Relaxed surfaces of MoV2H (I-4m2)

Miller indices refer to the conventional cell with roughly a = 3.1 Å, c = 9.4 Å. A slab's termination, or an adsorbate's site, needn't be the most stable one. Unless it was free, the lattice is the bulk crystal's, which may come from another functional.

A (103) slab (7 H, 7 Mo and 14 V atoms), relaxed in r2SCAN with the first 12 atoms held:
28
Lattice="3.0921 0 0 -1.546 6.5673 0 0 0 28.3057" pbc="T T F"
H 0 3.846 11.668
Mo 1.546 0.016 12.215
V 0 2.161 12.172
V 1.546 4.438 12.259
H 0 1.662 13.857
V 1.546 2.254 14.448
Mo 0 4.399 14.405
V 1.546 6.545 14.361
H 1.546 6.045 16.046
V 1.546 4.361 16.55
V 1.546 0.071 16.638
Mo 0 2.216 16.594
H 1.546 1.611 6.955
V 0 2.187 7.929
Mo 1.546 4.428 7.894
V 0 6.561 7.911
H 0 6.051 9.552
Mo 1.546 2.213 10.014
V 0 4.344 9.968
V 0 0.042 10.069
H 1.546 3.835 18.202
Mo 0 0.014 18.801
V 1.546 2.185 18.773
V 0 4.43 18.836
V 0 2.259 20.834
V 0 6.564 20.822
Mo 1.546 4.413 20.945
H 1.546 1.638 21.788

A (103) slab (14 H, 14 Mo and 28 V atoms), relaxed in r2SCAN with the first 26 atoms held:
56
Lattice="6.1842 0 0 -1.546 6.5673 0 0 0 29.9036" pbc="T T F"
H 0 3.846 11.668
H 3.092 3.846 11.668
Mo 1.546 0.016 12.215
Mo 4.638 0.016 12.215
V 0 2.161 12.172
V 3.092 2.161 12.172
V 1.546 4.438 12.259
V 4.638 4.438 12.259
H 0 1.662 13.857
H 3.092 1.662 13.857
V 1.546 2.254 14.448
V 4.638 2.254 14.448
Mo 0 4.399 14.405
Mo 3.092 4.399 14.405
V 1.546 6.545 14.361
V 4.638 6.545 14.361
H 1.546 6.045 16.046
H 4.638 6.045 16.046
V 1.546 4.361 16.55
V 4.638 4.361 16.55
V 1.546 0.071 16.638
V 4.638 0.071 16.638
Mo 0 2.216 16.594
Mo 3.092 2.216 16.594
H 1.546 3.861 18.235
H 4.638 3.861 18.235
H 4.636 1.617 6.98
Mo 1.546 4.377 7.884
Mo 4.638 4.447 7.898
V 0.001 6.542 7.902
V 3.088 6.562 7.919
V -0.001 2.202 7.959
V 3.097 2.196 7.958
H 3.089 6.048 9.559
H 0.002 6.062 9.551
Mo 1.546 2.207 10.016
Mo 4.639 2.211 10.011
V 0.003 4.349 9.972
V 3.087 4.343 9.974
V -0.001 0.04 10.069
V 3.091 0.041 10.069
Mo -0.002 0.024 18.806
Mo 3.093 0.026 18.805
V 1.544 2.195 18.777
V 4.64 2.198 18.775
V 0 4.436 18.82
V 3.092 4.442 18.852
V 4.631 0.042 20.84
V 3.093 2.236 20.835
V 0.002 2.26 20.834
V 0.004 6.562 20.831
Mo 1.518 4.432 20.972
Mo 4.667 4.436 20.976
H 1.551 1.644 21.784
H 4.635 1.661 21.803
H 3.091 5.048 21.957

A (001) slab (6 H, 6 Mo and 12 V atoms), relaxed in r2SCAN:
24
Lattice="4.3729 0 0 0 4.3729 0 0 0 28.5282" pbc="T T F"
H 1.093 1.093 7.002
V 0.14 0.142 8.214
V 2.046 2.044 8.214
Mo 2.179 0.007 9.607
Mo 0.007 2.179 9.607
V 0.005 0.005 11.101
V 2.181 2.182 11.101
H 3.28 1.093 11.947
H 1.093 3.28 11.95
V 2.187 0.001 12.787
V 4.372 2.186 12.787
Mo 4.372 0 14.264
Mo 2.187 2.186 14.264
V 4.372 2.187 15.741
V 2.187 4.372 15.741
H 1.093 1.093 16.578
H 3.28 3.28 16.581
V 2.181 2.191 17.427
V 0.005 4.368 17.427
Mo 0.007 2.194 18.922
Mo 2.179 4.366 18.922
V 2.046 2.329 20.314
V 0.14 4.231 20.314
H 1.093 3.28 21.527

A (110) slab (7 H, 7 Mo and 14 V atoms), relaxed in r2SCAN with the first 12 atoms held:
28
Lattice="4.3729 0 0 -2.1864 4.6494 0 0 0 28.7919" pbc="T T F"
H -1.093 2.325 11.663
Mo 0 0 12.756
V 2.186 1.488 12.756
V 0 3.162 12.756
H 1.093 2.325 13.849
Mo 2.186 0 14.943
V 0 1.488 14.943
V 2.186 3.162 14.943
H -1.093 2.325 16.036
Mo 0 0 17.129
V 2.186 1.488 17.129
V 0 3.162 17.129
H 2.719 2.991 7.439
V 2.253 1.441 8.45
Mo 2.18 4.623 8.391
V -0.115 3.096 8.494
H 1.119 2.311 9.434
V 0.001 1.496 10.555
V 2.173 3.149 10.571
Mo -0.004 4.638 10.556
H 1.093 2.325 18.227
Mo 2.187 0 19.323
V -0.008 1.501 19.323
V 2.195 3.147 19.324
H -1.092 2.324 20.459
V 2.1 1.471 21.399
V 0.087 3.179 21.4
Mo 0.001 0 21.477

A (102) slab (8 H, 8 Mo and 16 V atoms), relaxed in r2SCAN with the first 13 atoms held:
32
Lattice="3.0921 0 0 0 11.1675 0 0 0 24.4152" pbc="T T F"
V 0 0.92 10.328
V 1.546 9.838 10.689
H 0 4.951 11.152
Mo 0 7.743 11.152
V 1.546 5.648 11.616
V 0 3.398 11.976
Mo 1.546 1.303 12.439
H 1.546 9.679 12.439
V 0 10.376 12.903
V 1.546 8.125 13.263
H 0 3.239 13.727
Mo 0 6.031 13.727
V 1.546 3.936 14.19
H 1.546 1.792 6.978
Mo 1.546 4.622 7.504
V 0 2.624 7.828
H 0 6.694 8.143
V 1.546 0.402 8.24
Mo 0 9.499 8.603
V 1.546 7.415 9.075
V 0 5.172 9.366
Mo 1.546 3.015 9.897
H 1.546 0.256 9.953
V 0 1.716 14.515
Mo 1.546 10.759 15.031
V 0 8.542 15.396
V 1.546 6.381 15.732
Mo 0 4.335 16.262
H 1.546 8.088 16.419
V 1.546 2.207 16.557
V 0 0.298 16.86
H 0 2.061 17.657

A (105) slab (7 H, 7 Mo and 14 V atoms), relaxed in r2SCAN with the first 9 atoms held:
28
Lattice="3.0921 0 0 -1.546 9.0207 0 0 0 25.0982" pbc="T T F"
Mo 0 7.442 10.955
V 0 0.513 11.433
H 0 2.27 11.354
V 1.546 2.701 12.071
Mo 0 4.793 12.549
H 1.546 8.641 12.948
V 1.546 6.884 13.027
V 1.546 0.051 13.665
Mo 0 2.143 14.143
V 0 1.827 7.483
Mo 1.545 3.724 7.834
H 0 7.493 7.771
V 0 5.776 8.398
V 1.546 7.883 8.83
Mo 1.546 1.078 9.341
V 0 3.166 9.882
H 0 4.907 9.884
V 1.546 5.354 10.504
H 1.546 5.907 14.456
V 1.546 4.173 14.632
V 0 6.362 15.222
Mo 1.546 8.496 15.683
V 1.546 1.648 16.359
V -0.001 3.794 16.675
Mo 1.546 5.853 17.223
V 0 8.007 17.497
H 1.546 3.146 17.556
H 1.545 0.736 17.903
